Relaxed surfaces of CaSn2Ir (Cmcm)

Miller indices refer to the conventional cell with roughly a = 4.3 Å, b = 10.8 Å, c = 7.7 Å. A slab's termination, or an adsorbate's site, needn't be the most stable one. Unless it was free, the lattice is the bulk crystal's, which may come from another functional.

A (010) slab (4 Ca, 4 Ir and 8 Sn atoms), relaxed in RPBE:
16
Lattice="4.3812 0 0 0 7.7733 0 0 0 24.5578" pbc="T T F"
Ca 0 5.83 7.77
Sn 2.191 0.397 8.341
Sn 2.191 3.49 8.341
Ir 0 1.943 9.164
Ir 2.191 5.83 10.046
Sn 0 4.239 10.684
Sn 0 7.421 10.684
Ca 2.191 1.943 11.524
Ca 2.191 5.83 13.034
Sn 0 0.352 13.873
Sn 0 3.534 13.873
Ir 2.191 1.943 14.511
Ir 0 5.83 15.393
Sn 2.191 4.283 16.217
Sn 2.191 7.377 16.217
Ca 0 1.943 16.788

A (010) slab with C added as an adsorbate (1 C, 8 Ca, 8 Ir and 16 Sn atoms), relaxed in RPBE with the first 16 atoms held:
33
Lattice="-8.7624 0 0 -4.3812 -7.7733 0 0 0 24.5578" pbc="T T F"
Ca -8.762 -1.943 6.52
Ca -4.381 -1.943 6.52
Sn -10.953 -7.377 7.091
Sn -6.572 -7.377 7.091
Sn -10.953 -4.283 7.091
Sn -6.572 -4.283 7.091
Ir -8.762 -5.83 7.914
Ir -4.381 -5.83 7.914
Ir -6.572 -1.943 8.796
Ir -2.191 -1.943 8.796
Sn -8.762 -3.534 9.434
Sn -4.381 -3.534 9.434
Sn -8.762 -0.352 9.434
Sn -4.381 -0.352 9.434
Ca -10.953 -5.83 10.274
Ca -6.572 -5.83 10.274
Ca -6.519 -1.9 11.809
Ca -2.243 -1.9 11.809
Sn -4.381 -4.225 12.546
Sn -4.381 -7.368 12.576
Sn -8.762 -4.207 12.574
Sn -8.762 -7.362 12.742
Ir -10.956 -5.801 13.288
Ir -6.569 -5.801 13.288
Ir -8.762 -1.912 14.104
Ir -4.381 -2.004 14.37
Sn -6.66 -3.452 14.94
Sn -2.102 -3.452 14.94
Sn -6.769 -0.206 15.067
Sn -1.994 -0.206 15.067
C -4.381 -0.436 15.388
Ca -4.381 -5.493 15.584
Ca -8.762 -5.78 15.682

A (010) slab with C added as an adsorbate (1 C, 8 Ca, 8 Ir and 16 Sn atoms), relaxed in RPBE with the first 16 atoms held:
33
Lattice="-8.7624 0 0 -4.3812 -7.7733 0 0 0 24.5578" pbc="T T F"
Ca -8.762 -1.943 6.52
Ca -4.381 -1.943 6.52
Sn -10.953 -7.377 7.091
Sn -6.572 -7.377 7.091
Sn -10.953 -4.283 7.091
Sn -6.572 -4.283 7.091
Ir -8.762 -5.83 7.914
Ir -4.381 -5.83 7.914
Ir -6.572 -1.943 8.796
Ir -2.191 -1.943 8.796
Sn -8.762 -3.534 9.434
Sn -4.381 -3.534 9.434
Sn -8.762 -0.352 9.434
Sn -4.381 -0.352 9.434
Ca -10.953 -5.83 10.274
Ca -6.572 -5.83 10.274
Ca -2.19 -1.966 11.804
Ca -6.571 -1.92 11.805
Sn -8.739 -7.418 12.656
Sn -4.404 -7.418 12.656
Sn -8.739 -4.241 12.655
Sn -4.404 -4.241 12.655
Ir -10.952 -5.829 13.232
Ir -6.571 -5.829 13.425
Ir -8.762 -1.943 14.192
Ir -4.381 -1.943 14.192
Sn -2.19 -3.546 14.956
Sn -6.571 -0.34 14.956
Sn -6.571 -3.396 15.178
Sn -2.19 -0.49 15.177
C -6.571 -5.831 15.368
Ca -8.937 -5.829 15.77
Ca -4.205 -5.829 15.769

A (010) slab with CH3 added as an adsorbate (1 C, 8 Ca, 3 H, 8 Ir and 16 Sn atoms), relaxed in RPBE with the first 16 atoms held:
36
Lattice="-8.7624 0 0 -4.3812 -7.7733 0 0 0 24.5578" pbc="T T F"
Ca -8.762 -1.943 6.52
Ca -4.381 -1.943 6.52
Sn -10.953 -7.377 7.091
Sn -6.572 -7.377 7.091
Sn -10.953 -4.283 7.091
Sn -6.572 -4.283 7.091
Ir -8.762 -5.83 7.914
Ir -4.381 -5.83 7.914
Ir -6.572 -1.943 8.796
Ir -2.191 -1.943 8.796
Sn -8.762 -3.534 9.434
Sn -4.381 -3.534 9.434
Sn -8.762 -0.352 9.434
Sn -4.381 -0.352 9.434
Ca -10.953 -5.83 10.274
Ca -6.572 -5.83 10.274
Ca -6.571 -1.964 11.765
Ca -2.19 -1.922 11.765
Sn -8.759 -7.404 12.652
Sn -4.384 -7.403 12.653
Sn -8.759 -4.256 12.652
Sn -4.384 -4.257 12.653
Ir -10.952 -5.83 13.25
Ir -6.572 -5.83 13.297
Ir -8.762 -1.943 14.128
Ir -4.38 -1.944 14.128
Sn -2.19 -3.41 14.851
Sn -6.571 -0.476 14.851
Sn -6.573 -3.577 14.965
Sn -2.192 -0.31 14.965
Ca -9.117 -5.83 15.815
Ca -4.04 -5.83 15.823
C -11.023 -5.83 17.705
H -11.542 -6.719 18.12
H -11.542 -4.94 18.12
H -10.062 -5.83 18.265

A (010) slab with CH3 added as an adsorbate (1 C, 8 Ca, 3 H, 8 Ir and 16 Sn atoms), relaxed in RPBE with the first 16 atoms held:
36
Lattice="-8.7624 0 0 -4.3812 -7.7733 0 0 0 24.5578" pbc="T T F"
Ca -8.762 -1.943 6.52
Ca -4.381 -1.943 6.52
Sn -10.953 -7.377 7.091
Sn -6.572 -7.377 7.091
Sn -10.953 -4.283 7.091
Sn -6.572 -4.283 7.091
Ir -8.762 -5.83 7.914
Ir -4.381 -5.83 7.914
Ir -6.572 -1.943 8.796
Ir -2.191 -1.943 8.796
Sn -8.762 -3.534 9.434
Sn -4.381 -3.534 9.434
Sn -8.762 -0.352 9.434
Sn -4.381 -0.352 9.434
Ca -10.953 -5.83 10.274
Ca -6.572 -5.83 10.274
Ca -2.191 -1.953 11.78
Ca -6.572 -1.938 11.782
Sn -8.775 -7.415 12.628
Sn -4.369 -7.415 12.628
Sn -8.75 -4.236 12.617
Sn -4.393 -4.236 12.617
Ir -6.572 -5.85 13.334
Ir -10.953 -5.823 13.294
Ir -8.77 -1.933 14.163
Ir -4.373 -1.933 14.163
Sn -6.572 -3.461 14.942
Sn -2.191 -0.389 14.919
Sn -2.191 -3.482 14.951
Sn -6.572 -0.376 14.998
Ca -8.77 -5.805 15.536
Ca -4.373 -5.805 15.536
C -6.572 -7.552 17.196
H -7.457 -7.01 17.576
H -5.686 -7.01 17.576
H -2.191 -0.761 17.688

A (010) slab (8 Ca, 8 Ir and 16 Sn atoms), relaxed in RPBE with the first 16 atoms held:
32
Lattice="-8.7624 0 0 -4.3812 -7.7733 0 0 0 24.5578" pbc="T T F"
Ca -8.762 -1.943 6.52
Ca -4.381 -1.943 6.52
Sn -10.953 -7.377 7.091
Sn -6.572 -7.377 7.091
Sn -10.953 -4.283 7.091
Sn -6.572 -4.283 7.091
Ir -8.762 -5.83 7.914
Ir -4.381 -5.83 7.914
Ir -6.572 -1.943 8.796
Ir -2.191 -1.943 8.796
Sn -8.762 -3.534 9.434
Sn -4.381 -3.534 9.434
Sn -8.762 -0.352 9.434
Sn -4.381 -0.352 9.434
Ca -10.953 -5.83 10.274
Ca -6.572 -5.83 10.274
Ca -6.572 -1.943 11.781
Ca -2.191 -1.944 11.781
Sn -8.762 -7.42 12.619
Sn -4.381 -7.42 12.619
Sn -8.762 -4.24 12.619
Sn -4.381 -4.24 12.619
Ir -10.953 -5.83 13.257
Ir -6.572 -5.83 13.264
Ir -8.762 -1.943 14.142
Ir -4.381 -1.943 14.142
Sn -6.572 -3.49 14.949
Sn -2.191 -0.396 14.949
Sn -2.191 -3.491 14.951
Sn -6.572 -0.395 14.951
Ca -8.766 -5.83 15.523
Ca -4.378 -5.83 15.523
